Relaxed point defects in ZrGeO4 (I41/amd)

Each is one defect in a periodic cell, named by the atoms that it adds and removes. Nearby atoms may have rearranged, and its site needn't be the most stable one. Unless it was free, the lattice is the bulk crystal's, which may come from another functional.

One O vacancy (Ge12O47Zr12, charge +2), loosely relaxed in r2SCAN:
71
Lattice="6.7122 -6.7122 0 3.3561 -3.3561 9.4133 -3.3561 -10.0684 3.1378" pbc="T T T"
Ge 3.391 -5.046 0.772
Zr -0.012 -1.861 0.821
O 0.012 -3.84 1.147
O 3.361 -10.453 1.986
O 3.364 -6.29 2.011
O 3.346 -3.775 1.98
Zr 3.337 -8.355 2.34
Ge 0.017 -5.119 2.376
O -1.304 -8.457 2.706
O 1.249 -8.402 2.705
O 5.457 -8.363 2.661
O 1.224 -1.628 2.67
O 1.259 -11.762 3.584
O 5.45 -11.767 3.58
O -1.284 -11.737 3.584
O 1.275 -5.06 3.597
Zr 3.352 -11.741 3.796
Ge -0.026 -8.416 3.915
Ge 6.689 -8.375 3.921
Zr 3.374 -5.024 3.933
O 3.325 -13.972 4.111
O 3.378 -9.731 4.346
O 3.391 -7.142 4.262
O 0.035 -9.678 5.129
O 6.663 -9.663 5.119
O 0.017 -7.14 5.123
O 6.686 -7.122 5.141
Zr -0.029 -11.769 5.477
Zr 6.756 -11.771 5.5
Ge 3.365 -8.391 5.489
Ge 3.383 -14.121 5.829
O 4.547 -12.199 5.844
O 2.147 -12.122 5.847
O 2.104 -4.963 5.899
O 4.613 -4.976 5.897
O 2.113 -14.958 6.713
O 4.62 -15.03 6.659
O 2.107 -8.391 6.702
O 4.621 -8.384 6.714
Zr 0.016 -8.386 7.03
Ge 3.356 -11.707 7.09
Zr 6.694 -8.41 7.056
Ge 3.362 -4.95 7.135
O -0.085 -13.011 7.376
O 6.778 -13.017 7.407
O 0.078 -10.497 7.358
O 6.597 -10.517 7.372
O 3.375 -13.009 8.283
O 3.376 -10.452 8.257
O 3.362 -6.279 8.293
O 3.363 -3.738 8.464
Ge 6.715 -11.751 8.622
Ge 0 -11.748 8.578
Zr 3.374 -8.375 8.607
Zr 3.355 -15.133 8.67
O 5.456 -15.115 8.936
O 8.014 -8.495 8.965
O 1.288 -8.362 8.955
O 5.47 -8.385 8.976
O 5.451 -18.443 9.803
O 1.264 -11.768 9.805
O 5.456 -11.759 9.846
O 7.984 -11.709 9.842
Ge 6.721 -15.034 10.138
Zr 3.374 -11.786 10.215
O 3.345 -9.699 10.544
O 3.377 -16.39 10.569
O 3.375 -13.866 10.559
O 6.719 -16.312 11.349
Zr 6.707 -18.378 11.612
Ge 3.343 -15.124 11.782

One O vacancy (Ge12O47Zr12, charge +1, atomic moments summing to 0.8 μB), loosely relaxed in r2SCAN:
71
Lattice="6.7122 -6.7122 0 3.3561 -3.3561 9.4133 -3.3561 -10.0684 3.1378" pbc="T T T"
Ge 3.391 -5.039 0.778
Zr -0.003 -1.877 0.816
O 0.022 -3.855 1.133
O 3.365 -10.455 1.99
O 3.333 -6.292 2.006
O 3.412 -3.768 1.988
Zr 3.335 -8.358 2.351
Ge 0.03 -5.128 2.363
O -1.299 -8.461 2.683
O 1.241 -8.372 2.703
O 5.47 -8.335 2.654
O 1.236 -1.648 2.667
O 5.449 -11.78 3.538
O -1.273 -11.753 3.582
O 1.275 -11.779 3.56
O 1.279 -5.056 3.589
Zr 3.365 -11.713 3.866
Ge -0.041 -8.393 3.908
Ge 6.703 -8.361 3.914
Zr 3.382 -5.037 3.954
O 3.334 -14.046 4.121
O 3.388 -9.647 4.235
O 3.362 -7.125 4.291
O 0.018 -9.663 5.11
O 6.706 -9.656 5.104
O -0.052 -7.124 5.125
O 6.68 -7.154 5.178
Zr 0.006 -11.74 5.472
Zr 6.734 -11.741 5.491
Ge 3.354 -8.41 5.485
O 2.104 -11.694 5.807
O 4.63 -11.722 5.798
Ge 3.351 -14.265 5.871
O 2.106 -4.96 5.908
O 4.616 -4.965 5.926
O 2.085 -15.186 6.735
O 4.614 -15.22 6.673
O 2.089 -8.414 6.693
O 4.614 -8.425 6.71
Ge 3.37 -11.776 7.041
Zr -0.018 -8.396 7.031
Zr 6.696 -8.427 7.06
Ge 3.354 -4.96 7.153
O 0.006 -13.008 7.373
O 6.701 -13.018 7.401
O -0.004 -10.482 7.376
O 6.695 -10.501 7.399
O 3.371 -13.033 8.298
O 3.37 -10.517 8.261
O 3.356 -6.307 8.29
O 3.362 -3.75 8.486
Ge 6.719 -11.759 8.625
Ge 0 -11.744 8.58
Zr 3.366 -8.443 8.594
Zr 3.35 -15.17 8.682
O 5.448 -15.101 8.962
O 8.003 -8.492 8.963
O 1.279 -8.374 8.956
O 5.464 -8.385 8.983
O 5.452 -18.451 9.807
O 1.258 -11.756 9.808
O 5.461 -11.758 9.849
O 7.991 -11.746 9.843
Ge 6.723 -15.044 10.157
Zr 3.371 -11.79 10.187
O 3.354 -9.705 10.529
O 3.37 -16.401 10.572
O 3.378 -13.87 10.561
O 6.721 -16.314 11.373
Zr 6.707 -18.373 11.628
Ge 3.351 -15.128 11.778

One Zr vacancy (Ge12O48Zr11, charge -4), loosely relaxed in r2SCAN:
71
Lattice="6.7122 -6.7122 0 3.3561 -3.3561 9.4133 -3.3561 -10.0684 3.1378" pbc="T T T"
Ge 3.354 -5.073 0.8
Zr -0.01 -1.678 0.776
O -0.026 -3.786 1.123
O 3.355 -10.287 1.677
O 3.409 -6.324 2.026
O 3.347 -3.794 1.995
Zr 3.374 -8.46 2.41
Ge -0.041 -5.034 2.384
O -1.242 -8.443 2.688
O 5.478 -8.386 2.709
O 1.26 -8.329 2.696
O 1.295 -1.728 2.684
O -1.346 -11.774 3.475
O 1.338 -5.061 3.49
O 1.2 -11.741 3.653
O 5.514 -11.73 3.66
Ge 0.006 -8.391 3.922
Ge 6.754 -8.385 3.907
Zr 3.361 -5.022 3.928
O 3.363 -13.9 4.186
O 3.352 -9.585 4.189
O 3.381 -16.438 4.356
O 3.396 -7.043 4.368
O -0.055 -9.645 5.148
O 6.736 -9.625 5.145
O 6.716 -7.108 5.115
O 0.052 -7.142 5.155
Zr 0.075 -11.76 5.432
Zr 6.65 -11.74 5.434
Ge 3.362 -15.058 5.46
Ge 3.369 -8.428 5.464
O 2.077 -5.016 5.83
O 4.635 -4.991 5.884
O 1.912 -11.745 6.148
O 4.812 -11.764 6.153
O 2.111 -15.063 6.718
O 4.62 -15.062 6.707
O 2.102 -8.441 6.699
O 4.626 -8.405 6.715
Ge 3.361 -11.743 7.046
Zr 0.002 -8.39 7.078
Zr 6.727 -8.403 7.06
Ge 3.327 -5.003 7.059
O -0.09 -13.035 7.439
O 6.799 -10.457 7.43
O 6.831 -13.046 7.476
O -0.114 -10.453 7.461
O 3.31 -6.309 8.238
O 3.381 -13.006 8.3
O 3.337 -10.473 8.288
O 3.339 -3.75 8.284
Zr 3.374 -15.075 8.631
Ge -0.007 -11.753 8.628
Ge 6.723 -11.736 8.63
Zr 3.33 -8.406 8.627
O 5.443 -15.088 8.966
O 1.264 -8.427 8.962
O 5.434 -8.4 9.003
O 7.953 -8.413 8.978
O 5.422 -18.531 9.821
O 1.295 -11.847 9.793
O 5.416 -11.617 9.788
O 8.004 -11.639 9.822
Ge 6.711 -15.104 10.212
Zr 3.361 -11.745 10.179
O 3.371 -16.371 10.546
O 3.41 -13.846 10.557
O 3.309 -9.651 10.554
O 6.714 -16.544 11.124
Zr 6.711 -18.393 11.824
Ge 3.395 -15.113 11.794

One Zr vacancy (Ge12O48Zr11, charge -3, atomic moments summing to 0.8 μB), loosely relaxed in r2SCAN:
71
Lattice="6.7122 -6.7122 0 3.3561 -3.3561 9.4133 -3.3561 -10.0684 3.1378" pbc="T T T"
Ge 3.351 -5.062 0.797
Zr -0.005 -1.678 0.78
O -0.036 -3.782 1.129
O 3.36 -10.295 1.687
O 3.399 -6.311 2.025
O 3.349 -3.785 1.994
Zr 3.372 -8.44 2.38
Ge -0.044 -5.033 2.379
O -1.245 -8.433 2.692
O 5.469 -8.389 2.713
O 1.265 -8.343 2.702
O 1.285 -1.72 2.682
O -1.333 -11.773 3.486
O 1.313 -5.052 3.508
O 1.209 -11.742 3.656
O 5.485 -11.74 3.657
Ge 0.006 -8.392 3.923
Ge 6.749 -8.381 3.909
Zr 3.361 -5.026 3.926
O 3.377 -13.879 4.186
O 3.36 -9.612 4.189
O 3.371 -16.417 4.339
O 3.389 -7.065 4.35
O 6.727 -9.637 5.136
O 0.041 -7.133 5.147
O 6.718 -7.11 5.119
O -0.051 -9.641 5.151
Ge 3.359 -15.057 5.464
Zr 0.064 -11.752 5.457
Zr 6.68 -11.742 5.473
Ge 3.367 -8.433 5.465
O 2.089 -5.025 5.831
O 4.638 -5.002 5.876
O 1.92 -11.746 6.141
O 4.816 -11.744 6.153
O 2.107 -15.061 6.713
O 4.621 -15.053 6.699
O 2.099 -8.445 6.693
O 4.626 -8.413 6.708
Ge 3.362 -11.741 7.052
Zr 0.002 -8.391 7.08
Zr 6.723 -8.393 7.061
Ge 3.341 -5.016 7.06
O -0.093 -13.036 7.435
O 6.805 -10.455 7.434
O 6.834 -13.04 7.47
O -0.115 -10.457 7.455
O 3.317 -6.314 8.245
O 3.384 -13.006 8.301
O 3.34 -10.473 8.296
O 3.346 -3.761 8.284
Zr 3.376 -15.074 8.63
Ge -0.008 -11.755 8.625
Ge 6.725 -11.737 8.632
Zr 3.329 -8.41 8.628
O 5.443 -15.086 8.961
O 1.264 -8.429 8.96
O 5.435 -8.396 8.997
O 7.963 -8.402 8.986
O 5.422 -18.536 9.822
O 1.29 -11.848 9.797
O 5.423 -11.62 9.797
O 8.003 -11.639 9.827
Ge 6.71 -15.106 10.205
Zr 3.361 -11.748 10.177
O 3.374 -16.369 10.547
O 3.41 -13.844 10.559
O 3.305 -9.655 10.563
O 6.702 -16.545 11.128
Zr 6.716 -18.418 11.789
Ge 3.398 -15.109 11.792

One Ge vacancy (Ge11O48Zr12, charge -4), loosely relaxed in r2SCAN:
71
Lattice="6.7122 -6.7122 0 3.3561 -3.3561 9.4133 -3.3561 -10.0684 3.1378" pbc="T T T"
Ge 3.338 -5.052 0.802
Zr 0.008 -1.543 0.777
O -0.003 -3.765 1.124
O 3.34 -10.48 1.973
O 3.311 -6.329 1.999
O 3.312 -3.756 1.975
Ge 0.025 -5.019 2.345
Zr 3.354 -8.415 2.371
O -1.242 -8.353 2.715
O 1.281 -8.363 2.736
O 5.43 -8.437 2.711
O 1.283 -1.72 2.725
Zr 3.349 -15.103 2.845
O 1.256 -11.751 3.57
O 5.459 -11.755 3.55
O -1.253 -11.728 3.567
O 1.275 -5.022 3.572
Zr 3.356 -11.883 3.918
Ge 0.002 -8.383 3.941
Ge 6.707 -8.389 3.904
Zr 3.493 -5.032 3.926
O 3.363 -16.439 4.321
O 3.345 -13.768 4.318
O 3.349 -9.666 4.274
O 3.372 -7.137 4.29
O 0.042 -9.671 5.123
O 6.677 -9.669 5.109
O 0.046 -7.103 5.129
O 6.668 -7.143 5.129
Zr 0.004 -11.75 5.491
Zr 6.739 -11.743 5.473
Ge 3.341 -8.414 5.499
O 4.654 -11.705 5.849
O 2.081 -11.702 5.863
O 2.093 -5.018 5.867
O 4.655 -5.012 5.861
O 2.023 -15.088 6.662
O 4.694 -15.102 6.664
O 2.086 -8.379 6.718
O 4.622 -8.397 6.707
Ge 3.373 -11.726 7.04
Zr -0.133 -8.398 7.067
Zr 6.724 -8.362 7.06
Ge 3.385 -5.001 7.058
O 0.013 -13.002 7.412
O 6.719 -12.998 7.42
O -0.01 -10.494 7.414
O 6.703 -10.474 7.408
Zr 3.356 -15.091 8.138
O 3.399 -12.972 8.267
O 3.385 -10.451 8.25
O 3.369 -6.291 8.252
O 3.359 -3.735 8.26
Ge 6.701 -11.734 8.629
Zr 3.329 -8.363 8.63
Ge -0.006 -11.75 8.656
O 5.414 -15.108 8.996
O 1.26 -8.407 9.009
O 5.418 -8.431 9.005
O 7.942 -8.441 8.991
O 5.37 -18.476 9.758
O 1.326 -11.729 9.766
O 5.437 -11.733 9.845
O 7.963 -11.746 9.841
Ge 6.679 -15.131 10.199
Zr 3.326 -11.758 10.196
O 3.338 -16.437 10.643
O 3.376 -13.767 10.625
O 3.364 -9.66 10.556
O 6.686 -16.399 11.399
Ge 3.359 -15.095 11.739

One Ge vacancy (Ge11O48Zr12, charge -3, atomic moments summing to 0.9 μB), loosely relaxed in r2SCAN:
71
Lattice="6.7122 -6.7122 0 3.3561 -3.3561 9.4133 -3.3561 -10.0684 3.1378" pbc="T T T"
Ge 3.348 -5.042 0.798
Zr 0.007 -1.608 0.786
O -0.007 -3.768 1.129
O 3.356 -10.465 1.997
O 3.316 -6.318 1.997
O 3.338 -3.769 2.002
Ge 0.015 -5.03 2.345
Zr 3.351 -8.409 2.381
O -1.246 -8.376 2.706
O 1.269 -8.379 2.73
O 5.437 -8.423 2.712
O 1.269 -1.694 2.702
O 1.254 -11.756 3.564
O 5.462 -11.754 3.561
O -1.252 -11.744 3.567
O 1.272 -5.035 3.569
Zr 3.356 -11.9 3.923
Ge -0.009 -8.386 3.939
Ge 6.712 -8.385 3.909
Zr 3.424 -5.033 3.918
O 3.229 -16.413 4.243
O 3.339 -13.808 4.241
O 3.355 -9.665 4.275
O 3.342 -7.131 4.291
O 0.012 -9.669 5.129
O 6.713 -9.669 5.115
O 0.029 -7.108 5.132
O 6.711 -7.163 5.154
Zr 0.008 -11.744 5.491
Zr 6.726 -11.747 5.485
Ge 3.331 -8.414 5.497
O 4.646 -11.722 5.848
O 4.651 -4.957 5.818
O 2.081 -11.728 5.857
O 2.106 -5.012 5.865
O 2.049 -15.221 6.739
O 4.65 -15.11 6.741
O 2.082 -8.385 6.718
O 4.621 -8.389 6.7
Ge 3.368 -11.741 7.042
Zr -0.154 -8.393 7.06
Zr 6.721 -8.367 7.061
Ge 3.4 -4.987 7.057
O -0.004 -13 7.413
O 6.709 -12.995 7.412
O -0.012 -10.493 7.421
O 6.708 -10.474 7.415
Zr 3.419 -15.105 8.332
O 3.371 -12.979 8.275
O 3.376 -10.462 8.251
O 3.379 -6.276 8.254
O 3.423 -3.737 8.298
Ge 6.702 -11.74 8.632
Zr 3.338 -8.373 8.608
Ge -0.005 -11.748 8.659
O 5.446 -15.087 9.023
O 1.279 -8.374 8.99
O 5.424 -8.394 9.001
O 7.928 -8.396 8.966
O 5.419 -18.475 9.832
O 7.969 -11.772 9.839
O 1.3 -11.725 9.812
O 5.439 -11.732 9.848
Ge 6.731 -15.08 10.199
Zr 3.332 -11.759 10.196
O 3.364 -9.658 10.547
O 3.338 -16.389 10.567
O 3.378 -13.798 10.578
O 6.719 -16.368 11.372
Ge 3.358 -15.097 11.737
Zr 6.697 -18.397 12.066

One interstitial O atom (Ge12O49Zr12, charge -2), loosely relaxed in r2SCAN:
73
Lattice="6.7122 -6.7122 0 3.3561 -3.3561 9.4133 -3.3561 -10.0684 3.1378" pbc="T T T"
Ge 3.411 -5.023 0.754
O 6.12 -6.173 0.887
Zr 0.007 -1.555 0.879
O -0.163 -3.758 1.048
O 3.354 -10.482 2.015
O 3.375 -6.308 1.959
O 3.502 -3.791 2.003
Zr 3.41 -8.398 2.361
Ge 0.043 -4.917 2.352
O -1.263 -8.436 2.739
O 1.288 -8.353 2.698
O 5.465 -8.433 2.751
O 1.329 -2.528 2.768
O 1.26 -11.774 3.574
O -1.263 -11.697 3.596
O 5.479 -11.678 3.58
O 1.3 -5.128 3.566
Ge 6.913 -8.3 3.809
Ge 0.033 -8.348 3.928
Zr 3.427 -5.035 3.891
Zr 3.371 -11.821 3.964
O 3.493 -13.919 4.332
O 3.338 -9.682 4.281
O 3.377 -7.139 4.264
O 0.114 -9.615 5.149
O 6.717 -9.575 5.129
O 0.011 -7.082 5.14
O 6.825 -7.114 5.15
Ge 3.455 -15.365 5.475
Zr -0.102 -11.75 5.501
Zr 6.738 -11.664 5.47
Ge 3.357 -8.408 5.484
O 4.228 -17.063 5.668
O 2.076 -11.746 5.836
O 4.639 -5.059 5.811
O 2.122 -4.974 5.823
O 4.63 -11.713 5.869
O 2.162 -15.196 6.703
O 2.094 -8.358 6.705
O 4.619 -8.374 6.704
O 4.635 -14.805 6.757
Zr 6.708 -8.336 6.992
Ge 3.388 -5.028 7.044
Ge 3.336 -11.741 7.061
Zr -0.03 -8.352 7.052
O 0.17 -13.026 7.439
O 6.78 -12.97 7.404
O -0.125 -10.504 7.384
O 6.745 -10.437 7.424
O 3.37 -6.287 8.249
O 3.47 -3.75 8.235
O 3.299 -12.957 8.323
O 3.361 -10.453 8.266
Zr 3.371 -15.064 8.595
Ge 0.041 -11.747 8.626
Ge 6.733 -11.719 8.627
Zr 3.351 -8.355 8.635
O 7.901 -8.167 8.844
O 5.452 -15.083 9.014
O 1.237 -8.453 8.95
O 5.424 -8.373 9.023
O 5.481 -18.489 9.829
O 5.452 -11.736 9.826
O 7.983 -11.787 9.853
O 1.289 -11.638 9.851
Ge 6.732 -15.094 10.212
Zr 3.367 -11.69 10.218
O 3.278 -16.306 10.522
O 3.374 -13.794 10.565
O 3.36 -9.609 10.588
O 6.724 -16.346 11.449
Zr 6.663 -18.443 11.775
Ge 3.355 -15.071 11.768

One interstitial O atom (Ge12O49Zr12, charge -1, atomic moments summing to 0.9 μB), loosely relaxed in r2SCAN:
73
Lattice="6.7122 -6.7122 0 3.3561 -3.3561 9.4133 -3.3561 -10.0684 3.1378" pbc="T T T"
Ge 3.398 -5.026 0.762
Zr -0.017 -1.594 0.824
O 6.141 -6.173 0.945
O -0.074 -3.754 1.079
O 3.348 -10.48 2.011
O 3.362 -6.301 1.974
O 3.479 -3.783 2.001
Ge 0.022 -4.968 2.344
Zr 3.381 -8.396 2.355
O 5.446 -8.506 2.731
O -1.28 -8.447 2.746
O 1.271 -8.361 2.691
O 1.412 -2.344 2.882
O 1.27 -11.762 3.57
O -1.259 -11.724 3.615
O 5.472 -11.71 3.571
O 1.298 -5.012 3.553
Zr 3.38 -11.788 3.945
Ge 0.022 -8.357 3.925
Ge 6.803 -8.321 3.858
Zr 3.418 -5.028 3.902
O 3.471 -13.887 4.309
O 3.328 -9.671 4.28
O 3.375 -7.132 4.26
O 0.094 -9.619 5.149
O 6.669 -9.587 5.146
O 0.034 -7.079 5.124
O 6.798 -7.104 5.142
Ge 3.421 -15.266 5.478
Zr 0.022 -11.745 5.496
Zr 6.738 -11.675 5.475
Ge 3.358 -8.397 5.483
O 4.139 -17.136 5.566
O 2.117 -11.743 5.835
O 4.642 -5.062 5.83
O 2.123 -4.972 5.82
O 4.645 -11.717 5.858
O 2.153 -15.167 6.715
O 4.645 -14.869 6.727
O 2.1 -8.359 6.708
O 4.618 -8.365 6.706
Zr 6.706 -8.35 7.016
Ge 3.38 -5.024 7.048
Ge 3.373 -11.739 7.066
Zr -0.004 -8.355 7.052
O 0.219 -13.023 7.438
O 6.768 -12.977 7.397
O -0.083 -10.493 7.382
O 6.74 -10.448 7.419
O 3.33 -12.968 8.315
O 3.364 -10.457 8.269
O 3.365 -6.285 8.255
O 3.428 -3.754 8.26
Zr 3.371 -15.067 8.613
Ge 0.039 -11.743 8.618
Ge 6.72 -11.726 8.621
Zr 3.36 -8.359 8.627
O 7.924 -8.234 8.873
O 5.456 -15.079 8.991
O 1.254 -8.423 8.962
O 5.438 -8.377 9.004
O 5.473 -18.48 9.817
O 7.973 -11.776 9.846
O 5.449 -11.742 9.83
O 1.281 -11.657 9.857
Ge 6.725 -15.086 10.2
Zr 3.362 -11.715 10.211
O 3.316 -16.323 10.534
O 3.358 -13.812 10.568
O 3.358 -9.631 10.575
O 6.72 -16.342 11.431
Zr 6.678 -18.424 11.75
Ge 3.345 -15.085 11.778

One interstitial Zr atom (Ge12O48Zr13, charge +4), loosely relaxed in r2SCAN:
73
Lattice="6.7122 -6.7122 0 3.3561 -3.3561 9.4133 -3.3561 -10.0684 3.1378" pbc="T T T"
Zr 0.028 -1.801 0.645
Ge 3.401 -5.047 0.832
O -0.015 -3.837 1.157
O 3.278 -10.529 1.952
O 3.848 -6.303 2.025
O 3.187 -3.825 2.049
Zr 3.344 -8.473 2.314
Ge -0.072 -5.096 2.384
O 1.251 -1.687 2.644
O -1.247 -8.512 2.674
O 5.495 -8.376 2.687
O 1.307 -8.301 2.733
Zr 5.96 -6.218 2.73
O 1.217 -11.883 3.533
O -1.26 -11.797 3.527
O 1.212 -5.126 3.598
O 5.413 -11.688 3.655
Zr 3.244 -11.696 3.783
Ge 0.021 -8.56 3.864
Ge 6.8 -8.578 3.92
Zr 3.303 -4.972 4.002
O 3.44 -16.449 4.131
O 3.376 -13.843 4.242
O 3.504 -7.118 4.237
O 3.4 -9.66 4.256
O 6.586 -6.962 4.659
O -0.345 -7.18 5.027
O 0.096 -9.698 5.163
O 6.721 -9.646 5.255
Ge 4.591 -13.852 5.462
Zr -0.026 -11.82 5.465
Zr 6.806 -11.715 5.523
Ge 3.43 -8.374 5.475
O 2.076 -11.723 5.783
O 2.08 -5.193 5.843
O 4.587 -12.095 5.949
O 4.602 -5.023 5.854
O 4.558 -15.171 6.595
O 4.662 -8.451 6.727
O 2.118 -8.344 6.651
O 2.01 -14.693 6.783
Ge 3.196 -11.757 7.101
Zr 0.118 -8.535 7.122
Ge 3.354 -5.116 7.056
Zr 6.704 -8.489 7.224
O 6.673 -13.11 7.35
O -0.19 -13.011 7.439
O 0.02 -10.55 7.407
O 6.737 -10.594 7.419
O 3.241 -3.836 8.219
O 3.39 -12.994 8.321
O 3.333 -10.488 8.265
O 3.422 -6.383 8.261
Ge 6.692 -11.879 8.626
Zr 3.328 -15.037 8.672
Ge -0.052 -11.772 8.666
Zr 3.372 -8.438 8.665
O 5.444 -15.184 8.914
O 1.269 -8.447 8.963
O 7.989 -8.33 9.007
O 5.472 -8.567 9.065
O 7.966 -11.904 9.836
O 1.24 -11.823 9.842
O 5.379 -18.423 9.852
O 5.456 -11.722 9.869
Ge 6.687 -15.18 10.157
Zr 3.345 -11.763 10.197
O 3.289 -16.436 10.44
O 3.429 -13.877 10.562
O 3.282 -9.705 10.573
O 6.735 -16.399 11.408
Ge 3.33 -15.204 11.704
Zr 6.723 -18.536 11.756

One interstitial Zr atom (Ge12O48Zr13, charge +3, atomic moments summing to 0.8 μB), loosely relaxed in r2SCAN:
73
Lattice="6.7122 -6.7122 0 3.3561 -3.3561 9.4133 -3.3561 -10.0684 3.1378" pbc="T T T"
Zr 0.029 -1.799 0.62
Ge 3.407 -5.053 0.824
O 0.049 -3.833 1.132
O 3.257 -10.524 1.956
O 3.846 -6.311 2.019
O 3.184 -3.829 2.044
Zr 3.313 -8.472 2.33
Ge -0.034 -5.094 2.355
O 1.243 -1.622 2.648
O -1.247 -8.557 2.656
O 5.489 -8.428 2.694
O 1.275 -8.256 2.759
Zr 5.994 -6.29 2.765
O 1.242 -11.894 3.543
O -1.25 -11.782 3.528
O 5.446 -11.632 3.593
O 1.23 -5.185 3.584
Zr 3.298 -11.718 3.814
Ge 6.804 -8.624 3.923
Ge -0.032 -8.493 3.897
Zr 3.311 -4.978 3.994
O 3.364 -16.466 4.117
O 3.487 -13.84 4.212
O 3.342 -9.64 4.233
O 3.527 -7.114 4.241
O 6.524 -7.056 4.754
O 0.126 -9.694 5.143
O -0.443 -7.188 5.1
O 6.798 -9.686 5.257
Zr 0 -11.806 5.46
Zr 6.761 -11.755 5.507
Ge 3.419 -8.382 5.47
Ge 4.41 -13.829 5.72
O 2.08 -11.796 5.801
O 4.612 -11.662 5.846
O 2.072 -5.214 5.834
O 4.604 -4.995 5.849
O 4.558 -15.422 6.575
O 2.103 -8.321 6.641
O 4.652 -8.485 6.723
O 2.035 -14.741 6.78
Ge 3.342 -5.104 7.04
Ge 3.28 -11.74 7.07
Zr 0.086 -8.537 7.095
Zr 6.713 -8.486 7.195
O 6.582 -13.099 7.362
O -0.214 -13.014 7.434
O 0.077 -10.554 7.402
O 6.798 -10.581 7.436
O 3.432 -6.378 8.239
O 3.237 -3.831 8.213
O 3.433 -12.986 8.322
O 3.253 -10.493 8.279
Ge 6.687 -11.864 8.633
Zr 3.372 -8.446 8.648
Zr 3.337 -15.064 8.67
Ge -0.04 -11.774 8.661
O 5.445 -15.203 8.912
O 1.265 -8.399 8.951
O 7.986 -8.303 8.994
O 5.478 -8.578 9.052
O 5.388 -18.383 9.843
O 1.237 -11.854 9.847
O 7.964 -11.938 9.839
O 5.452 -11.688 9.88
Ge 6.695 -15.162 10.153
Zr 3.334 -11.77 10.194
O 3.281 -16.427 10.454
O 3.456 -13.886 10.551
O 3.272 -9.702 10.552
O 6.759 -16.391 11.393
Ge 3.356 -15.192 11.717
Zr 6.728 -18.511 11.775

One interstitial Ge atom (Ge13O48Zr12, charge +4), loosely relaxed in r2SCAN:
73
Lattice="6.7122 -6.7122 0 3.3561 -3.3561 9.4133 -3.3561 -10.0684 3.1378" pbc="T T T"
Zr -0.221 -1.879 0.681
Ge 3.324 -5.076 0.79
O 0.118 -3.827 1.111
O 3.219 -10.482 1.96
O 3.491 -6.305 2.03
O 3.308 -3.808 2.03
Zr 3.375 -8.397 2.335
Ge -0.001 -5.091 2.324
O 1.236 -8.322 2.572
O 5.506 -8.526 2.672
O -1.412 -8.673 3.286
O 5.452 -11.745 3.532
O 1.273 -5.099 3.531
O 1.209 -11.829 3.64
O -1.391 -11.442 3.598
Zr 3.371 -11.719 3.849
Ge 6.734 -8.297 3.909
Ge 0.219 -8.249 3.935
Zr 3.319 -5.077 3.976
O 3.164 -13.83 4.19
O 3.279 -9.658 4.239
O 3.381 -7.161 4.263
O 3.207 -16.431 4.398
Ge -1.682 -9.901 4.722
O 0.142 -9.716 5.064
O 6.847 -9.594 5.07
O 0.223 -7.1 5.198
O 6.653 -7.064 5.151
Zr 6.743 -11.676 5.435
Ge 3.14 -14.947 5.497
Ge 3.39 -8.421 5.486
Zr 0.25 -11.922 5.652
O 2.221 -11.853 5.846
O 4.68 -11.765 5.769
O 2.086 -5.03 5.819
O -1.969 -11.414 5.875
O 4.582 -5.027 5.916
O 4.78 -15.352 6.129
O 4.641 -8.452 6.705
O 2.127 -8.441 6.714
O 2.122 -15.001 6.861
Ge 3.5 -11.786 7.043
Zr 6.713 -8.374 7.058
Zr 0.106 -8.344 7.107
Ge 3.291 -5.007 7.085
O 6.753 -10.463 7.343
O 6.635 -13.006 7.394
O 0.174 -10.493 7.42
O 0.07 -13.022 7.482
O 3.345 -10.532 8.249
O 3.506 -13.066 8.251
O 3.289 -6.327 8.257
O 3.223 -3.775 8.335
Ge 6.662 -11.713 8.562
Zr 3.36 -8.447 8.601
Ge 0.074 -11.717 8.682
Zr 3.266 -15.107 8.801
O 5.412 -15.162 8.872
O 5.426 -8.457 8.989
O 7.935 -8.404 8.964
O 1.256 -8.313 8.984
O 5.465 -18.359 9.837
O 7.89 -11.817 9.824
O 5.452 -11.623 9.808
O 1.291 -11.812 9.973
Ge 6.65 -15.096 10.145
Zr 3.421 -11.755 10.073
O 3.234 -9.723 10.546
O 3.367 -13.804 10.6
O 3.246 -16.333 10.657
O 6.741 -16.352 11.377
Zr 6.603 -18.421 11.725
Ge 3.326 -15.041 11.844
